Relaxed surfaces of AlNb3Ti2 (P-3m1)

Miller indices refer to the conventional cell with roughly a = 4.6 Å, c = 5.6 Å. A slab's termination, or an adsorbate's site, needn't be the most stable one. Unless it was free, the lattice is the bulk crystal's, which may come from another functional.

A (11-20) slab (10 Al, 30 Nb and 20 Ti atoms), relaxed in r2SCAN:
60
Lattice="7.9528 0 0 0 11.2232 0 0 0 23.9631" pbc="T T F"
Ti 2.707 1.083 7.356
Ti 5.246 4.529 7.356
Ti 2.707 6.695 7.356
Ti 5.246 10.14 7.356
Al 0 0 7.488
Nb 5.327 1.742 7.488
Nb 2.626 3.87 7.488
Al 0 5.612 7.488
Nb 5.327 7.353 7.488
Nb 2.626 9.482 7.488
Nb 0 2.806 7.576
Nb 0 8.417 7.576
Al 3.976 0 9.654
Ti 6.605 1.06 9.676
Nb 1.333 1.774 9.659
Nb 3.976 2.806 9.682
Nb 6.62 3.838 9.659
Ti 1.347 4.551 9.676
Al 3.976 5.612 9.654
Ti 6.605 6.672 9.676
Nb 1.333 7.385 9.659
Nb 3.976 8.417 9.682
Nb 6.62 9.45 9.659
Ti 1.347 10.163 9.676
Al 0 0 11.982
Ti 2.629 1.061 11.982
Nb 5.286 1.75 11.982
Nb 0 2.806 11.982
Nb 2.666 3.862 11.982
Ti 5.324 4.55 11.982
Al 0 5.612 11.982
Ti 2.629 6.673 11.982
Nb 5.286 7.362 11.982
Nb 0 8.417 11.982
Nb 2.666 9.473 11.982
Ti 5.324 10.162 11.982
Al 3.976 0 14.309
Ti 6.605 1.06 14.287
Nb 1.333 1.774 14.304
Nb 3.976 2.806 14.281
Nb 6.62 3.838 14.304
Ti 1.347 4.551 14.287
Al 3.976 5.612 14.309
Ti 6.605 6.672 14.287
Nb 1.333 7.385 14.304
Nb 3.976 8.417 14.281
Nb 6.62 9.45 14.304
Ti 1.347 10.163 14.287
Nb 0 2.806 16.388
Nb 0 8.417 16.388
Al 0 0 16.475
Nb 5.327 1.742 16.475
Nb 2.626 3.87 16.475
Al 0 5.612 16.475
Nb 5.327 7.353 16.475
Nb 2.626 9.482 16.475
Ti 2.707 1.083 16.607
Ti 5.246 4.529 16.607
Ti 2.707 6.695 16.607
Ti 5.246 10.14 16.607

A (01-12) slab (10 Al, 30 Nb and 20 Ti atoms), relaxed in r2SCAN:
60
Lattice="4.5916 0 0 0 19.4667 0 0 0 24.2894" pbc="T T F"
Nb 0 3.346 7.528
Ti 2.296 8.27 7.474
Nb 0 13.08 7.528
Ti 2.296 18.004 7.474
Nb 0 0.09 7.647
Nb 2.296 1.806 7.62
Ti 2.296 4.901 7.634
Al 0 6.636 7.621
Nb 0 9.823 7.647
Nb 2.296 11.54 7.62
Ti 2.296 14.635 7.634
Al 0 16.369 7.621
Nb 2.296 6.626 9.676
Nb 2.296 16.359 9.676
Al 2.296 0.074 9.837
Ti 0 1.679 9.817
Nb 0 4.906 9.817
Al 2.296 9.807 9.837
Ti 0 11.412 9.817
Nb 0 14.64 9.817
Nb 2.296 3.227 9.911
Ti 0 8.209 9.917
Nb 2.296 12.96 9.911
Ti 0 17.942 9.917
Ti 2.296 4.946 12.036
Ti 2.296 14.679 12.036
Nb 0 0.094 12.133
Al 0 3.263 12.145
Nb 2.296 8.129 12.145
Nb 0 9.827 12.133
Al 0 12.996 12.145
Nb 2.296 17.863 12.145
Nb 0 6.432 12.157
Nb 0 16.165 12.157
Ti 2.296 1.58 12.253
Ti 2.296 11.313 12.253
Nb 2.296 3.298 14.379
Ti 0 8.05 14.372
Nb 2.296 13.032 14.379
Ti 0 17.783 14.372
Nb 0 1.619 14.472
Ti 0 4.847 14.472
Al 2.296 6.452 14.452
Nb 0 11.352 14.472
Ti 0 14.58 14.472
Al 2.296 16.185 14.452
Nb 2.296 9.633 14.613
Nb 2.296 19.366 14.613
Nb 0 6.436 16.642
Nb 0 16.169 16.642
Ti 2.296 1.624 16.656
Nb 2.296 4.719 16.67
Al 0 9.623 16.669
Ti 2.296 11.357 16.656
Nb 2.296 14.452 16.67
Al 0 19.356 16.669
Nb 0 3.179 16.762
Ti 2.296 7.989 16.815
Nb 0 12.912 16.762
Ti 2.296 17.722 16.815

A (0001) slab (4 Al, 12 Nb and 8 Ti atoms), relaxed in r2SCAN:
24
Lattice="4.5916 0 0 0 7.9528 0 0 0 26.0032" pbc="T T F"
Al 0 7.927 7.552
Ti 2.296 6.541 8.339
Ti 0 2.71 8.365
Nb 2.296 1.245 9.047
Nb 0 5.4 9.191
Nb 2.296 3.963 10.036
Nb 0 0.04 10.232
Nb 0 2.66 11.139
Nb 2.296 6.619 11.179
Ti 2.296 1.316 11.998
Ti 0 5.317 12.03
Al 2.296 3.965 12.923
Al 0 0.011 13.08
Ti 0 2.661 14.006
Ti 2.296 6.613 13.973
Nb 0 5.31 14.825
Nb 2.296 1.316 14.864
Nb 2.296 3.935 15.771
Nb 0 0.014 15.967
Nb 2.296 6.528 16.811
Nb 0 2.732 16.956
Ti 2.296 1.266 17.638
Ti 0 5.39 17.667
Al 2.296 4.001 18.45

A (10-11) slab (8 Al, 24 Nb and 16 Ti atoms), relaxed in r2SCAN with the first 24 atoms held:
48
Lattice="4.5916 0 0 0 13.7553 0 0 0 26.3614" pbc="T T F"
Ti 0 6.692 10.634
Ti 2.296 13.57 10.634
Nb 2.296 4.569 10.754
Nb 0 11.447 10.754
Ti 0 2.446 10.874
Ti 2.296 9.323 10.874
Nb 2.296 2.124 12.271
Nb 0 9.001 12.271
Al 2.296 6.858 12.377
Al 0 13.736 12.377
Nb 0 4.715 12.482
Nb 2.296 11.593 12.482
Ti 2.296 4.393 13.879
Ti 0 11.271 13.879
Nb 0 2.27 13.999
Nb 2.296 9.148 13.999
Ti 2.296 0.147 14.119
Ti 0 7.024 14.119
Nb 2.296 6.702 15.515
Nb 0 13.58 15.515
Al 0 4.559 15.621
Al 2.296 11.437 15.621
Nb 2.296 2.416 15.727
Nb 0 9.294 15.727
Ti 0 2.147 7.419
Ti 2.296 9.025 7.419
Ti 2.296 4.689 7.576
Nb 0 6.739 7.631
Ti 0 11.567 7.576
Nb 2.296 13.616 7.631
Nb 0 4.452 9.017
Nb 2.296 11.33 9.017
Nb 0 0.113 9.143
Al 2.296 2.247 9.148
Nb 2.296 6.991 9.143
Al 0 9.124 9.148
Ti 0 2.162 17.166
Ti 2.296 9.04 17.166
Nb 0 6.827 17.277
Nb 2.296 13.704 17.277
Ti 2.296 4.696 17.361
Ti 0 11.574 17.361
Nb 0 4.375 18.737
Nb 2.296 11.253 18.737
Al 2.296 2.324 18.786
Al 0 9.201 18.786
Nb 0 0.205 18.851
Nb 2.296 7.083 18.851

A (01-11) slab (16 Al, 48 Nb and 32 Ti atoms), relaxed in r2SCAN:
96
Lattice="9.1831 0 0 0 13.7553 0 0 0 27.7578" pbc="T T F"
Nb 0 2.515 7.681
Nb 4.592 2.515 7.681
Nb 2.296 4.071 7.995
Nb 6.887 4.071 7.995
Nb 0 10.822 8.206
Nb 4.592 10.822 8.206
Ti 0 5.41 8.499
Ti 4.592 5.41 8.499
Ti 2.296 12.431 8.506
Ti 6.887 12.431 8.506
Al 2.296 6.97 9.022
Al 6.887 6.97 9.022
Al 0 0.115 9.172
Al 4.592 0.115 9.172
Ti 2.296 1.658 9.375
Ti 6.887 1.658 9.375
Ti 0 8.474 9.43
Ti 4.592 8.474 9.43
Nb 2.296 9.95 9.867
Nb 6.887 9.95 9.867
Nb 0 3.055 10.159
Nb 4.592 3.055 10.159
Nb 2.296 4.674 10.663
Nb 6.887 4.674 10.663
Nb 0 11.547 10.686
Nb 4.592 11.547 10.686
Nb 0 6.295 11.063
Nb 4.592 6.295 11.063
Nb 2.296 13.154 11.098
Nb 6.887 13.154 11.098
Ti 2.296 7.715 11.711
Ti 6.887 7.715 11.711
Ti 0 0.711 11.892
Ti 4.592 0.711 11.892
Al 2.296 2.322 12.225
Al 6.887 2.322 12.225
Al 0 9.206 12.248
Al 4.592 9.206 12.248
Ti 0 3.927 12.72
Ti 4.592 3.927 12.72
Ti 2.296 10.793 12.716
Ti 6.887 10.793 12.716
Nb 2.296 5.272 13.341
Nb 6.887 5.272 13.341
Nb 0 12.129 13.4
Nb 4.592 12.129 13.4
Nb 2.296 0.009 13.902
Nb 6.887 0.009 13.902
Nb 0 6.888 13.856
Nb 4.592 6.888 13.856
Nb 0 1.626 14.417
Nb 4.592 1.626 14.417
Nb 2.296 8.523 14.358
Nb 6.887 8.523 14.358
Ti 2.296 2.97 15.038
Ti 6.887 2.97 15.038
Ti 0 9.859 15.042
Ti 4.592 9.859 15.042
Al 0 4.576 15.533
Al 4.592 4.576 15.533
Al 2.296 11.446 15.509
Al 6.887 11.446 15.509
Ti 2.296 6.186 15.866
Ti 6.887 6.186 15.866
Ti 0 12.938 16.047
Ti 4.592 12.938 16.047
Nb 2.296 0.603 16.695
Nb 6.887 0.603 16.695
Nb 0 7.498 16.66
Nb 4.592 7.498 16.66
Nb 0 2.224 17.095
Nb 4.592 2.224 17.095
Nb 2.296 9.105 17.072
Nb 6.887 9.105 17.072
Nb 2.296 3.842 17.599
Nb 6.887 3.842 17.599
Nb 0 10.702 17.891
Nb 4.592 10.702 17.891
Ti 2.296 12.179 18.327
Ti 6.887 12.179 18.327
Ti 0 5.239 18.384
Ti 4.592 5.239 18.384
Al 2.296 6.782 18.586
Al 6.887 6.782 18.586
Al 0 13.682 18.736
Al 4.592 13.682 18.736
Ti 2.296 1.487 19.259
Ti 6.887 1.487 19.259
Ti 0 8.221 19.252
Ti 4.592 8.221 19.252
Nb 2.296 9.831 19.551
Nb 6.887 9.831 19.551
Nb 0 2.825 19.763
Nb 4.592 2.825 19.763
Nb 2.296 4.381 20.077
Nb 6.887 4.381 20.077

A (10-12) slab (10 Al, 30 Nb and 20 Ti atoms), relaxed in r2SCAN with the first 24 atoms held:
60
Lattice="4.5916 0 0 0 19.4667 0 0 0 26.2227" pbc="T T F"
Ti 0 0.41 10.872
Nb 2.296 5.291 10.892
Ti 0 10.144 10.872
Nb 2.296 15.025 10.892
Ti 2.296 2.811 11.975
Nb 0 7.664 11.955
Ti 2.296 12.545 11.975
Nb 0 17.397 11.955
Nb 0 4.853 12.57
Al 2.296 9.72 12.57
Nb 0 14.586 12.57
Al 2.296 19.453 12.57
Nb 0 2.042 13.184
Ti 2.296 6.895 13.164
Nb 0 11.776 13.184
Ti 2.296 16.628 13.164
Nb 2.296 4.415 14.248
Nb 2.296 14.148 14.248
Ti 0 9.295 14.268
Ti 0 19.029 14.268
Nb 2.296 1.604 14.862
Al 0 6.471 14.862
Nb 2.296 11.337 14.862
Al 0 16.204 14.862
Ti 2.296 9.436 7.361
Ti 2.296 19.169 7.361
Nb 0 1.447 8.092
Al 2.296 6.581 8.09
Nb 0 11.18 8.092
Al 2.296 16.315 8.09
Ti 2.296 3.734 8.617
Nb 0 8.548 8.625
Ti 2.296 13.467 8.617
Nb 0 18.281 8.625
Ti 0 5.892 9.512
Ti 0 15.625 9.512
Nb 2.296 1.182 9.601
Nb 2.296 10.916 9.601
Al 0 3.175 10.304
Nb 2.296 8.12 10.297
Al 0 12.908 10.304
Nb 2.296 17.853 10.297
Ti 0 3.746 15.547
Ti 0 13.479 15.547
Nb 2.296 8.582 15.595
Nb 2.296 18.315 15.595
Ti 2.296 5.942 16.445
Ti 2.296 15.675 16.445
Nb 0 1.231 16.588
Nb 0 10.964 16.588
Al 2.296 3.257 17.147
Al 2.296 12.991 17.147
Nb 0 8.147 17.15
Nb 0 17.881 17.15
Nb 0 5.29 17.761
Nb 0 15.023 17.761
Ti 2.296 0.345 17.901
Ti 2.296 10.078 17.901
Nb 2.296 7.397 18.515
Nb 2.296 17.13 18.515
